Crystal record: InVF6 (Fm-3m)

InVF6 was modelled from ScVF6 (Fm-3m; itself a constructed crystal) by replacing Sc by Lu, then replacing Lu by In.

Method
r2SCAN: meta-GGA DFT (VASP), gave the structure
PBEsol: plane-wave DFT (GPAW), relaxed for itself

Computing times, on virtual CPUs of a shared Intel Xeon server
Method | k-points | One run
r2SCAN (VASP) | 8×8×8 | not given
PBEsol (GPAW) | 8×8×8 | 1.7 min on 2 CPUs
TPSS (VASP) | 8×8×8 | not given
v2-sregTM (VASP) | 8×8×8 | not given
PBEsol+DMFT (w2dynamics) | 10×10×10 | not given
One run is the wall time to compute the 8-atom cell from scratch, at fixed geometry with those k-points, plus any analysis of its bands, orbitals and charges, which differs between methods. DMFT's k-points and times are for primitive cells, which can have fewer atoms, and one run covers its bands and all the iterations of its loop.

A machine-learned potential finds that this structure, once disturbed, distorts and gains at least 11 meV per atom. r2SCAN often misses the gap of magnetic compounds like this one. Bulk InVF6 was computed with parallel spins. At its relaxed geometry under PBEsol, one antiparallel start ends within 15 meV per magnetic atom, so the true order is left open.

Structure
The crystal is cubic (Fm-3m). Its primitive cell in JSON:
{"lattice_angstrom": [[0.0, 4.0065, 4.0065], [4.0065, 0.0, 4.0065], [4.0065, 4.0065, 0.0]], "species": ["F", "F", "F", "F", "F", "F", "In", "V"], "fractional": [[0.7416, 0.2584, 0.2584], [0.2584, 0.7416, 0.7416], [0.2584, 0.7416, 0.2584], [0.7416, 0.2584, 0.7416], [0.2584, 0.2584, 0.7416], [0.7416, 0.7416, 0.2584], [0.0, 0.0, 0.0], [0.5, 0.5, 0.5]]}

Properties
Property | r2SCAN | PBEsol
Formation energy (eV/atom) | −2.981 | −2.606
Spin moment per atom (μB) | 0.25 | 0.25
Volume per atom (Å³) | 16.08 | 16.02

It has no band gap in r2SCAN, and the states at the Fermi level are mainly V d. The hybrid HSE06 in the program VASP has no result, as it failed a test of convergence. Dynamical mean-field theory (PBEsol+DMFT in w2dynamics; U = 5.8 eV and J = 0.64 eV on V d; a static U of 12 eV on F p) describes the paramagnet at 600 K. Such results depend on U and J. The paramagnet is an insulator, but the Monte Carlo doesn't settle the size of its gap. It has unscreened d moments of up to 2.0 μB.

Stability
At 0 K, the machine-learned potential PET-OMat-S finds it unstable, with imaginary vibration at the zone centre (down to 53i cm⁻¹).